Relaxed structures from a DFT study of P on In's site near the interface of HfO2 on In-terminated InP(001)

They can include metastable forms and reference structures, such as a clean host or a free molecule. Learned potentials proposed many of the starting structures, and made any amorphous part.

A periodic cell (H2Hf40In47O91P41, charge +1, net moment 1 μB), relaxed in r2SCAN:
221
Lattice="11.8136 0 0 0 11.8136 0 -0.8021 0.7051 27.9106" pbc="T T T"
O 1.331 1.619 0.221
In 9.139 5.596 0.17
In 11.663 8.82 0.229
In 5.264 9.245 0.227
H 9.531 10.472 0.17
In 8.736 0.16 0.601
In 11.516 3.102 0.728
In 2.719 0.128 1.133
P 7.143 4.508 1.502
P 3.99 7.549 1.637
P 10.02 7.498 1.648
P 1.3 4.83 1.658
P 6.907 10.539 1.756
P 4.293 1.919 1.854
P 1.017 10.369 1.988
P 9.993 1.691 2.146
In 5.613 6.058 2.994
In 8.434 9.003 3.109
In 2.616 3.334 3.23
In 11.536 6.082 3.201
In 5.573 0.202 3.315
In 8.404 3.211 3.348
In 2.617 8.915 3.328
In 11.477 0.148 3.479
P 6.993 7.517 4.635
P 1.215 1.732 4.747
P 4.163 4.719 4.7
P 9.982 4.679 4.724
P 9.913 10.41 4.727
P 4.051 10.513 4.745
P 7.011 1.669 4.814
P 1.11 7.519 4.803
In 2.609 0.194 6.232
In 5.527 3.184 6.214
In 11.471 3.188 6.186
In 2.646 6.096 6.237
In 8.479 6.108 6.189
In 5.524 8.992 6.174
In 11.438 9.021 6.224
In 8.515 11.957 6.196
P 9.99 1.662 7.638
P 7.016 10.481 7.641
P 4.062 1.705 7.691
P 7.008 4.639 7.708
P 1.116 4.673 7.72
P 9.959 7.559 7.691
P 1.093 10.533 7.692
P 4.035 7.589 7.775
In 8.497 3.111 9.12
In 8.491 9.024 9.144
In 5.563 11.999 9.072
In 2.58 3.173 9.164
In 5.536 6.094 9.221
In 11.414 6.13 9.213
In 2.515 9.082 9.242
In 11.453 12.028 9.158
P 7.037 1.599 10.591
P 1.123 1.69 10.638
P 10.008 4.546 10.596
P 4.121 10.533 10.574
P 9.957 10.528 10.555
P 3.996 4.651 10.694
P 7.073 7.548 10.661
P 0.976 7.65 10.892
In 5.501 3.072 12.007
In 2.605 11.961 11.996
In -0.264 3.225 12.142
In 8.618 6.055 12.071
In 5.577 9.064 12.057
In 8.502 11.897 12.085
In 2.517 6.087 12.3
P 0.39 8.203 13.032
P 9.978 1.673 13.423
P 7.02 4.54 13.43
P 1.156 10.335 13.429
P 4.09 1.576 13.605
P 4.109 7.688 13.577
P 7.006 10.489 13.6
P 10.127 7.431 13.671
P 0.933 4.718 13.811
In 11.279 11.805 14.667
In 2.815 3.395 14.787
In 5.642 6.114 14.825
In 8.317 2.91 14.856
In 8.396 8.91 15.015
In 2.951 9.361 15.103
In 5.741 12.112 15.123
O 10.139 10.163 15.206
O 4.001 5.037 15.593
In 11.048 5.994 15.789
O 7.233 1.491 15.915
O 9.504 4.335 15.867
O 7.16 7.175 15.854
O 4.46 10.598 16.037
H 2.074 8.972 16.523
O -0.374 7.933 16.719
O -0.178 11.801 16.722
O 2.516 3.077 16.834
O 0.989 5.648 17.132
Hf 10.73 9.848 17.078
O 8.63 9.029 17.169
Hf 3.169 5.122 17.449
O 5.079 1.151 17.562
O 7.024 3.625 17.675
Hf 8.957 4.084 17.779
O 3.025 7.134 17.833
O 6.834 11.239 17.767
O 9.124 2.038 17.888
O -0.055 2.83 17.934
O 10.287 5.755 17.905
Hf 7.226 7.398 17.867
Hf 4.852 10.853 17.968
Hf 7.121 1.522 18.141
Hf 1.004 7.542 18.23
Hf 3.423 2.014 18.251
O 5.483 6.301 18.319
O 5.856 8.801 18.273
O 9.768 11.129 18.318
Hf 10.946 1.075 18.364
O 4.424 3.849 18.351
O 0.599 9.535 18.353
O 2.953 11.784 18.425
Hf 0.095 4.549 18.797
O 7.868 5.602 18.927
Hf 8.111 10.182 19.031
O 2.068 4.867 19.213
Hf 6.01 4.57 19.44
Hf 4.274 7.661 19.421
O 8.514 7.974 19.406
O 4.001 9.77 19.534
O 9.944 4.158 19.601
O 0.468 11.897 19.597
Hf 1.887 10.438 19.68
O 6.317 2.589 19.826
O -0.195 6.848 19.876
O 2.165 8.175 19.947
O 7.734 12.27 19.884
Hf 9.54 6.327 20.017
O 3.101 2.482 20.16
O 10.412 1.494 20.488
O 4.189 5.636 20.487
O 6.81 9.82 20.624
O 9.509 10.131 20.605
O 5.015 12.112 20.647
O 0.335 4.045 20.778
Hf 2.336 4.301 21.172
Hf 10.966 11.477 21.245
O 0.557 9.897 21.337
Hf 6.779 1.406 21.399
O 4.867 8.008 21.384
Hf 4.985 10.224 21.433
Hf 10.256 3.285 21.467
O 6.515 4.999 21.477
O 2.846 11.089 21.491
O 9.325 5.222 21.729
Hf 1.003 7.793 21.714
Hf 3.399 1.259 21.765
O 8.255 2.741 22.036
Hf 8.221 9.901 22.123
O 1.995 2.678 22.319
Hf 5.033 6.138 22.33
O 1.837 5.98 22.358
O 5.03 2.098 22.524
O 8.22 7.98 22.504
O 6.727 11.414 22.599
O 0.444 12.27 22.607
O 9.684 11.222 22.832
O -0.46 7.718 22.934
O 2.311 8.757 22.978
O 3.935 4.529 23.052
O -0.59 3.388 23.237
Hf 7.877 4.62 23.157
Hf 1.635 10.688 23.261
O 4.631 10.2 23.416
O 2.743 0.75 23.753
Hf 0.771 2.067 23.909
O 6.531 6.065 23.852
O 4.036 6.798 24.129
O 6.576 3.281 24.336
O 9.098 5.955 24.311
O 8.046 9.856 24.265
O -0.051 10.023 24.296
Hf 4.629 3.006 24.405
Hf 2.228 5.671 24.404
Hf 8.052 7.754 24.486
O 8.989 3.443 24.569
Hf 6.257 10.903 24.611
O 10.847 0.917 24.741
O 2.199 3.593 24.685
O 0.191 5.902 24.802
O 5.998 8.47 24.765
Hf 3.743 8.811 24.772
Hf 9.889 10.807 24.805
O 5.229 0.918 24.93
Hf -0.11 8.044 24.904
O 2.464 10.369 25.12
Hf 10.435 4.679 25.183
O 1.968 7.608 25.28
O 7.968 12.052 25.262
O 9.803 8.58 25.391
Hf 7.845 2.164 25.609
Hf 5.499 6.556 25.711
Hf 3.407 12.091 25.775
O 1.44 1.224 25.91
O -0.066 3.236 25.861
O 4.977 4.622 25.95
O 4.845 10.444 26.093
O 3.724 2.386 26.399
O 7.35 6.879 26.387
Hf -0.605 1.199 26.635
Hf 1.855 3.275 26.675
O 2.239 5.233 26.688
O 4.184 7.795 26.654
O 10.673 11.076 26.753
O 9.425 2.039 26.969
O 9.795 5.052 27.129
O 0.2 8.202 27.068
O 6.748 2.267 27.3
In 2.007 7.177 27.494
O 3.127 11.578 27.743
In 5.123 3.475 27.804

A periodic cell (H2Hf40In47O91P41, charge -2), relaxed in r2SCAN:
221
Lattice="11.8136 0 0 0 11.8136 0 -0.8021 0.7051 27.9106" pbc="T T T"
H 9.502 10.426 0.115
O 1.344 1.597 0.237
In 9.145 5.587 0.167
In 11.687 8.819 0.238
In 5.268 9.258 0.237
In 8.745 0.128 0.572
In 11.532 3.113 0.716
In 2.735 0.129 1.153
P 7.168 4.487 1.498
P 1.329 4.832 1.627
P 4.013 7.546 1.626
P 10.04 7.492 1.63
P 6.921 10.538 1.749
P 4.324 1.912 1.851
P 1.067 10.335 1.995
P 10.029 1.648 2.101
In 5.64 6.051 2.979
In 8.465 9 3.098
In 2.647 3.344 3.214
In 11.565 6.081 3.187
In 5.607 0.198 3.334
In 8.434 3.15 3.32
In 2.695 8.918 3.359
In 11.51 0.122 3.461
P 10.025 4.617 4.642
P 7.021 7.512 4.587
P 1.269 1.703 4.677
P 4.217 4.7 4.671
P 9.936 10.409 4.702
P 7.065 1.636 4.826
P 1.163 7.506 4.77
P 4.135 10.504 4.782
In 11.51 3.13 6.128
In 8.471 6.019 6.083
In 2.65 0.21 6.23
In 5.569 3.16 6.22
In 2.719 6.103 6.216
In 5.674 9.017 6.232
In 11.474 9.007 6.184
In 8.572 11.932 6.253
P 10.014 7.405 7.486
P 10.049 1.672 7.634
P 1.224 4.566 7.593
P 1.083 10.576 7.621
P 4.144 1.667 7.696
P 7.032 4.634 7.691
P 4.117 7.615 7.715
P 7.233 10.39 7.774
In 11.499 6.006 9.022
In 8.552 3.13 9.131
In 2.55 9.124 9.123
In 5.664 11.945 9.093
In 11.517 0.262 9.208
In 2.693 3.202 9.175
In 5.571 6.123 9.227
In 8.768 8.759 9.217
P 0.838 7.76 10.504
P 4.096 10.581 10.546
P 7.094 1.608 10.586
P 1.243 1.765 10.63
P 10.027 4.616 10.574
P 3.946 4.806 10.699
P 7.103 7.507 10.705
P 10.654 8.683 11.03
P 10.832 10.829 11.301
In 5.511 3.159 11.921
In 5.549 9.077 11.995
In 8.623 11.86 12.049
In -0.255 3.24 12.097
In 2.639 12.031 12.116
In 8.657 6.051 12.239
In 2.285 6.34 12.279
P 6.99 4.508 13.437
P 1.32 10.389 13.431
P 10.014 1.693 13.453
P 7.091 10.423 13.522
P 4.218 1.673 13.551
P 4.047 7.766 13.559
P 0.931 4.758 13.766
P 10.163 7.315 13.791
In -0.386 11.77 14.588
In 2.855 3.446 14.682
In 5.585 6.143 14.726
In 8.305 2.877 14.845
In 8.481 8.782 14.948
In 5.851 12.094 14.969
In 2.951 9.552 15.109
O 10.102 10.249 15.207
O 3.97 5.09 15.591
In 10.892 6.022 15.821
O 7.024 7.146 15.901
O 7.218 1.475 15.968
O 9.45 4.24 15.953
O 4.57 10.707 16.003
H 2.379 9.054 16.678
O -0.225 11.843 16.739
O 2.498 3.072 16.754
O -0.399 7.986 16.771
Hf 10.681 9.892 17.044
O 0.897 5.656 17.153
O 8.594 9.047 17.174
Hf 3.06 5.099 17.39
O 5.053 1.181 17.688
O 6.954 3.613 17.73
Hf 8.882 4.077 17.826
O 6.817 11.246 17.839
O 2.97 7.089 17.865
Hf 7.161 7.407 17.861
Hf 4.836 10.884 17.941
O 9.096 2.043 17.968
O -0.023 2.826 17.999
O 10.206 5.776 17.966
Hf 7.09 1.514 18.178
Hf 3.359 2.031 18.227
Hf 0.956 7.58 18.228
O 4.352 3.881 18.34
O 5.788 8.816 18.256
Hf 10.932 1.078 18.351
O 5.46 6.334 18.414
O 0.57 9.579 18.373
O 9.747 11.136 18.364
O 2.908 11.795 18.402
Hf 0.043 4.566 18.816
O 7.811 5.604 18.962
Hf 8.109 10.163 19.034
O 2.02 4.828 19.208
Hf 5.947 4.563 19.448
Hf 4.227 7.688 19.405
O 8.475 7.984 19.42
O 3.979 9.8 19.541
O 9.91 4.146 19.633
O 0.447 11.929 19.629
Hf 1.862 10.461 19.662
O 6.28 2.595 19.882
O -0.223 6.879 19.893
O 7.723 12.278 19.946
Hf 9.493 6.341 20.009
O 2.137 8.205 19.956
O 3.066 2.473 20.157
O 10.389 1.509 20.547
O 4.119 5.586 20.541
O 6.788 9.818 20.642
O 9.497 10.116 20.633
O 4.999 12.12 20.707
O 0.294 4.087 20.815
Hf 2.305 4.308 21.157
Hf 10.94 11.486 21.247
Hf 6.766 1.412 21.426
O 4.833 7.995 21.375
O 0.535 9.906 21.357
Hf 4.959 10.223 21.428
Hf 10.237 3.297 21.488
O 6.48 5.006 21.499
O 2.82 11.101 21.499
O 9.29 5.237 21.746
Hf 0.972 7.803 21.704
Hf 3.379 1.267 21.765
O 8.234 2.757 22.071
Hf 8.201 9.906 22.133
O 1.971 2.689 22.326
Hf 4.999 6.14 22.33
O 1.823 5.993 22.364
O 8.197 7.984 22.518
O 4.992 2.121 22.55
O 6.717 11.412 22.632
O 0.424 12.274 22.62
O 9.665 11.231 22.85
O -0.482 7.719 22.941
O 2.286 8.759 22.985
O 3.909 4.546 23.121
Hf 7.853 4.633 23.157
O -0.608 3.41 23.284
Hf 1.618 10.69 23.253
O 4.61 10.19 23.418
O 2.727 0.756 23.758
Hf 0.762 2.065 23.914
O 6.515 6.08 23.866
O 4.03 6.818 24.133
O 6.551 3.285 24.349
O 9.087 5.961 24.325
O 8.049 9.853 24.281
O -0.066 10.023 24.302
Hf 4.608 3.008 24.416
Hf 2.227 5.671 24.397
Hf 8.046 7.757 24.498
O 8.959 3.45 24.581
Hf 6.247 10.88 24.616
O 2.164 3.591 24.698
O 10.838 0.923 24.753
O 0.186 5.902 24.803
O 5.998 8.495 24.781
Hf 3.721 8.817 24.781
Hf 9.884 10.809 24.814
O 5.22 0.902 24.942
Hf -0.116 8.041 24.903
O 2.44 10.374 25.122
Hf 10.434 4.668 25.159
O 1.96 7.605 25.281
O 7.952 12.042 25.27
O 9.8 8.576 25.405
Hf 7.82 2.156 25.603
Hf 5.49 6.559 25.712
Hf 3.397 12.09 25.772
O 1.426 1.232 25.906
O -0.087 3.25 25.915
O 4.975 4.631 25.977
O 4.818 10.436 26.096
O 3.714 2.386 26.395
O 7.337 6.89 26.399
Hf -0.611 1.201 26.648
Hf 1.849 3.277 26.687
O 2.247 5.232 26.684
O 4.173 7.79 26.651
O 10.686 11.076 26.763
O 9.405 2.014 26.953
O 9.792 5.047 27.121
O 0.205 8.2 27.065
O 6.739 2.256 27.298
In 2.004 7.169 27.502
O 3.126 11.586 27.742
In 5.126 3.474 27.813

A periodic cell (H2Hf40In47O91P41, charge +1, net moment 1 μB), relaxed in r2SCAN:
221
Lattice="11.8136 0 0 0 11.8136 0 -0.8021 0.7051 27.9106" pbc="T T T"
H 9.49 10.489 0.102
O 1.317 1.634 0.188
In 9.122 5.617 0.185
In 11.66 8.845 0.225
In 5.268 9.286 0.247
In 8.715 0.166 0.596
In 11.524 3.117 0.762
In 2.708 0.142 1.129
P 7.13 4.514 1.498
P 10.016 7.524 1.644
P 3.984 7.573 1.629
P 1.296 4.858 1.667
P 4.283 1.936 1.835
P 6.902 10.566 1.78
P 1.005 10.387 1.988
P 9.977 1.696 2.135
In 5.597 6.071 3.003
In 8.436 9.021 3.129
In 2.615 3.352 3.239
In 11.519 6.107 3.22
In 5.558 0.232 3.337
In 2.611 8.938 3.345
In 8.392 3.215 3.361
In 11.46 0.164 3.495
P 6.987 7.53 4.629
P 1.208 1.751 4.743
P 4.158 4.727 4.713
P 9.967 4.687 4.731
P 6.995 1.69 4.845
P 1.097 7.541 4.818
P 9.89 10.441 4.753
P 4.044 10.54 4.762
In 11.458 3.194 6.204
In 8.442 6.104 6.201
In 5.552 9.027 6.182
In 11.43 9.057 6.247
In 2.601 0.234 6.259
In 8.486 0.16 6.255
In 5.501 3.191 6.264
In 2.631 6.102 6.253
P 9.988 1.674 7.673
P 1.12 4.654 7.737
P 4.069 7.603 7.741
P 9.925 7.569 7.676
P 6.99 10.502 7.724
P 1.093 10.567 7.702
P 4.043 1.721 7.76
P 6.975 4.655 7.755
In 8.469 3.111 9.15
In 11.476 0.261 9.202
In 11.404 6.142 9.171
In 8.452 8.983 9.173
In 2.592 9.113 9.19
In 5.492 11.992 9.196
In 2.543 3.163 9.268
In 5.469 6.096 9.269
P 7.059 1.574 10.65
P 9.979 4.596 10.595
P 10.064 10.406 10.619
P 6.986 7.583 10.724
P 0.953 7.776 10.714
P 3.958 10.614 10.731
P 1.123 1.663 10.758
P 3.902 4.724 10.797
P 0.018 9.566 11.725
In 5.475 3.071 12.018
In 8.525 6.039 12.057
In 5.508 9.169 12.1
In 11.42 3.178 12.152
In 8.595 11.888 12.15
In 2.325 6.232 12.357
In 2.323 11.837 12.422
P 7.067 4.453 13.445
P 10.134 1.486 13.555
P 4.13 1.619 13.634
P 4.073 7.691 13.629
P 6.995 10.53 13.662
P 0.829 4.737 13.803
P -0.238 8.723 13.792
P 9.862 7.298 13.889
In 0.488 0.465 14.702
In 5.596 5.992 14.711
O 11.047 9.933 14.728
In 8.419 2.774 14.815
In 2.687 3.332 14.762
In 8.153 8.775 15.023
In 5.691 12.149 15.204
O 3.935 5.043 15.559
In 3.213 8.912 15.635
In 11.032 5.915 15.763
O 9.496 4.259 15.88
O 6.969 7.169 15.905
H 1.717 9.701 15.929
O 7.279 1.454 15.963
O 4.553 10.468 16.211
O -0.191 11.835 16.649
O -0.296 7.92 16.661
O 2.503 3.146 16.865
O 8.858 9.228 16.941
Hf 10.908 9.887 16.896
O 0.987 5.627 17.098
Hf 3.179 5.154 17.401
O 5.101 1.143 17.541
O 2.985 7.387 17.533
O 7.004 3.608 17.709
Hf 8.93 4.078 17.767
O 6.888 11.212 17.825
O 9.15 2.048 17.913
O 0.01 2.816 17.93
O 10.279 5.759 17.882
Hf 7.048 7.311 17.887
Hf 7.154 1.503 18.141
Hf 4.908 10.874 18.107
Hf 3.429 2.021 18.221
Hf 0.956 7.489 18.221
Hf 10.971 1.075 18.346
O 4.391 3.859 18.346
O 5.329 6.244 18.305
O 5.77 8.748 18.291
O 0.639 9.519 18.288
O 9.928 11.074 18.299
O 2.966 11.793 18.441
Hf 0.105 4.545 18.764
O 7.791 5.6 18.95
Hf 8.255 10.146 18.953
O 2.049 5.156 19.217
O 8.497 7.989 19.207
Hf 4.184 7.654 19.448
Hf 5.979 4.518 19.464
O 9.954 4.187 19.573
O 3.964 9.747 19.572
O 0.503 11.906 19.58
Hf 1.884 10.44 19.665
O 6.283 2.554 19.828
O -0.264 6.885 19.891
O 2.157 8.092 19.91
O 7.817 12.29 19.898
Hf 9.517 6.333 19.979
O 3.081 2.515 20.115
O 10.443 1.494 20.459
O 4.18 5.611 20.518
O 6.844 9.826 20.545
O 9.556 10.064 20.581
O 5.032 12.075 20.554
O 0.374 4.026 20.713
Hf 2.357 4.342 21.155
Hf 10.974 11.473 21.218
O 4.893 7.994 21.338
O 0.568 9.884 21.295
Hf 6.809 1.384 21.384
Hf 10.267 3.283 21.432
Hf 5.024 10.22 21.423
O 6.507 4.964 21.481
O 2.858 11.095 21.477
Hf 3.386 1.269 21.722
O 9.32 5.228 21.69
Hf 0.968 7.783 21.714
O 8.277 2.731 22.008
Hf 8.222 9.889 22.069
O 2.015 2.695 22.293
Hf 5.048 6.128 22.342
O 1.816 5.972 22.36
O 5.025 2.066 22.485
O 8.21 7.966 22.451
O 6.697 11.38 22.556
O 0.453 12.26 22.573
O 9.67 11.234 22.782
O -0.475 7.715 22.938
O 3.947 4.522 23.037
O 2.293 8.744 22.959
Hf 7.897 4.612 23.144
O -0.581 3.368 23.174
Hf 1.65 10.685 23.24
O 4.631 10.167 23.401
O 2.746 0.756 23.723
O 6.548 6.058 23.841
Hf 0.775 2.071 23.877
O 4.041 6.796 24.117
O 8.049 9.849 24.208
O 6.584 3.259 24.293
O 9.11 5.957 24.282
O -0.052 10.029 24.262
Hf 4.634 2.991 24.38
Hf 2.22 5.676 24.415
Hf 8.059 7.752 24.455
O 8.998 3.454 24.564
Hf 6.252 10.879 24.594
O 10.846 0.916 24.707
O 2.196 3.598 24.661
O 0.182 5.913 24.814
O 6.013 8.465 24.755
Hf 3.741 8.801 24.787
Hf 9.886 10.816 24.767
O 5.228 0.897 24.902
Hf -0.107 8.061 24.909
O 2.463 10.37 25.099
Hf 10.42 4.702 25.225
O 7.966 12.044 25.213
O 1.972 7.613 25.285
O 9.798 8.588 25.363
Hf 7.847 2.154 25.587
Hf 5.513 6.548 25.708
O -0.066 3.233 25.807
Hf 3.405 12.091 25.758
O 1.438 1.223 25.885
O 4.988 4.61 25.92
O 4.841 10.432 26.085
O 3.726 2.384 26.363
O 7.372 6.871 26.363
Hf -0.615 1.207 26.606
O 4.197 7.771 26.64
Hf 1.854 3.267 26.651
O 2.232 5.231 26.67
O 10.662 11.08 26.719
O 9.42 2.042 26.936
O 9.795 5.067 27.147
O 0.192 8.22 27.058
O 6.738 2.259 27.266
In 1.985 7.168 27.514
O 3.123 11.6 27.727
In 5.123 3.478 27.79

A periodic cell (H2Hf40In47O91P41, charge +2), relaxed in r2SCAN:
221
Lattice="11.8136 0 0 0 11.8136 0 -0.8021 0.7051 27.9106" pbc="T T T"
H 9.476 10.486 0.086
O 1.315 1.638 0.183
In 9.112 5.625 0.194
In 11.648 8.85 0.221
In 5.264 9.281 0.242
In 8.706 0.161 0.593
In 11.517 3.11 0.768
In 2.702 0.142 1.125
P 7.119 4.515 1.501
P 3.974 7.575 1.631
P 1.287 4.856 1.669
P 10.009 7.53 1.651
P 4.276 1.938 1.835
P 6.893 10.564 1.78
P 0.993 10.393 1.988
P 9.965 1.69 2.136
In 5.583 6.071 3.002
In 8.423 9.021 3.131
In 2.609 3.354 3.237
In 11.51 6.106 3.218
In 5.548 0.233 3.332
In 2.598 8.941 3.34
In 8.381 3.211 3.358
In 11.445 0.162 3.499
P 6.971 7.533 4.634
P 1.195 1.753 4.744
P 4.144 4.732 4.722
P 9.955 4.685 4.732
P 6.981 1.69 4.847
P 1.083 7.546 4.818
P 9.867 10.445 4.765
P 4.032 10.541 4.761
In 11.443 3.191 6.2
In 8.424 6.099 6.191
In 5.534 9.03 6.182
In 11.412 9.056 6.24
In 2.591 0.237 6.251
In 8.456 0.16 6.265
In 5.49 3.193 6.262
In 2.618 6.117 6.252
P 9.969 1.673 7.679
P 1.103 4.664 7.732
P 9.899 7.57 7.669
P 1.08 10.569 7.696
P 4.032 1.722 7.766
P 6.96 4.657 7.762
P 4.05 7.618 7.757
P 6.949 10.508 7.751
In 8.451 3.109 9.148
In 11.455 0.246 9.186
In 2.543 3.188 9.245
In 11.37 6.136 9.151
In 8.418 8.97 9.165
In 2.566 9.129 9.194
In 5.448 11.995 9.229
In 5.454 6.101 9.268
P 9.956 4.601 10.597
P 10.049 10.382 10.607
P 7.05 1.565 10.664
P 1.092 1.697 10.723
P 6.951 7.596 10.736
P 0.927 7.769 10.693
P 3.893 4.727 10.805
P 3.892 10.629 10.796
P -0.033 9.513 11.726
In 5.477 3.082 12.027
In 8.493 6.039 12.047
In 11.419 3.206 12.141
In 5.483 9.181 12.128
In 8.59 11.882 12.149
In 2.32 6.26 12.361
In 2.349 12.024 12.413
P 10.141 1.499 13.538
P 7.072 4.442 13.458
P 4.131 1.651 13.692
P 4.059 7.706 13.652
P 6.983 10.547 13.671
P 0.831 4.746 13.804
P -0.287 8.635 13.753
P 9.81 7.256 13.914
In 0.317 11.907 14.5
In 5.624 6.026 14.698
O 11.021 9.89 14.684
In 8.424 2.764 14.839
In 2.768 3.46 14.762
In 8.144 8.796 15.034
In 5.685 12.128 15.264
O 3.971 5.088 15.574
In 3.224 8.884 15.714
In 11.042 5.907 15.776
H 1.712 9.71 15.838
O 9.509 4.248 15.879
O 6.969 7.188 15.912
O 7.288 1.442 15.966
O 4.554 10.458 16.253
O -0.189 11.814 16.548
O -0.283 7.912 16.649
O 2.534 3.162 16.841
O 8.88 9.239 16.934
Hf 10.921 9.87 16.905
O 1.009 5.626 17.095
Hf 3.212 5.167 17.431
O 5.112 1.145 17.538
O 2.995 7.414 17.521
O 7.017 3.603 17.707
Hf 8.939 4.078 17.769
O 6.902 11.211 17.822
O 9.171 2.046 17.899
O 0.056 2.805 17.926
O 10.294 5.755 17.873
Hf 7.042 7.305 17.897
Hf 7.171 1.501 18.149
Hf 3.431 2.018 18.212
Hf 0.96 7.478 18.228
Hf 4.923 10.881 18.155
Hf 10.997 1.07 18.312
O 5.316 6.232 18.299
O 5.77 8.741 18.308
O 0.652 9.51 18.279
O 9.961 11.07 18.289
O 4.402 3.849 18.356
O 2.978 11.792 18.444
Hf 0.122 4.538 18.761
O 7.795 5.597 18.954
Hf 8.271 10.148 18.954
O 2.062 5.185 19.217
O 8.503 7.988 19.195
Hf 5.99 4.513 19.476
Hf 4.189 7.65 19.47
O 0.514 11.9 19.549
O 9.97 4.188 19.564
O 3.964 9.739 19.587
Hf 1.892 10.435 19.67
O 6.302 2.552 19.828
O -0.263 6.887 19.889
O 2.162 8.083 19.91
O 7.837 12.288 19.894
Hf 9.525 6.333 19.985
O 3.082 2.514 20.103
O 10.462 1.496 20.42
O 4.194 5.615 20.521
O 6.856 9.827 20.536
O 5.048 12.06 20.517
O 9.568 10.06 20.571
O 0.392 4.027 20.703
Hf 2.37 4.347 21.163
Hf 10.981 11.479 21.202
O 4.907 7.995 21.347
O 0.575 9.888 21.285
Hf 6.823 1.381 21.387
Hf 10.276 3.274 21.422
Hf 5.035 10.22 21.431
O 6.517 4.959 21.483
O 2.87 11.097 21.476
Hf 3.39 1.271 21.715
O 9.33 5.223 21.684
Hf 0.974 7.783 21.72
O 8.294 2.722 22.003
Hf 8.232 9.887 22.064
O 2.03 2.698 22.289
O 1.821 5.972 22.362
Hf 5.06 6.124 22.354
O 8.219 7.965 22.446
O 5.037 2.053 22.471
O 6.698 11.375 22.547
O 0.46 12.264 22.557
O 9.678 11.239 22.767
O -0.471 7.718 22.94
O 3.96 4.515 23.025
O 2.298 8.747 22.957
Hf 7.911 4.611 23.147
O -0.571 3.355 23.152
Hf 1.654 10.69 23.239
O 4.636 10.17 23.404
O 2.747 0.758 23.718
O 6.557 6.055 23.843
Hf 0.78 2.071 23.872
O 4.043 6.793 24.122
O 8.051 9.853 24.199
O 6.595 3.255 24.282
O 9.116 5.961 24.28
O -0.049 10.035 24.257
Hf 4.644 2.991 24.378
Hf 2.216 5.681 24.425
Hf 8.062 7.755 24.454
O 9.011 3.46 24.565
Hf 6.255 10.884 24.594
O 10.853 0.917 24.699
O 2.198 3.604 24.657
O 0.181 5.92 24.822
O 6.017 8.461 24.752
Hf 3.746 8.802 24.79
Hf 9.889 10.823 24.758
O 5.229 0.901 24.896
Hf -0.106 8.069 24.913
O 2.468 10.373 25.097
Hf 10.417 4.715 25.247
O 7.971 12.051 25.201
O 1.974 7.62 25.29
O 9.799 8.596 25.36
Hf 7.856 2.158 25.587
Hf 5.517 6.55 25.713
O -0.065 3.238 25.798
Hf 3.406 12.094 25.758
O 1.441 1.227 25.883
O 4.997 4.606 25.912
O 4.846 10.436 26.084
O 3.728 2.388 26.36
O 7.378 6.874 26.363
Hf -0.612 1.21 26.6
Hf 1.854 3.268 26.646
O 4.204 7.778 26.643
O 2.235 5.234 26.669
O 10.658 11.085 26.713
O 9.425 2.049 26.937
O 0.186 8.224 27.06
O 9.789 5.073 27.161
O 6.739 2.259 27.262
In 1.976 7.169 27.519
O 3.121 11.6 27.726
In 5.123 3.477 27.786
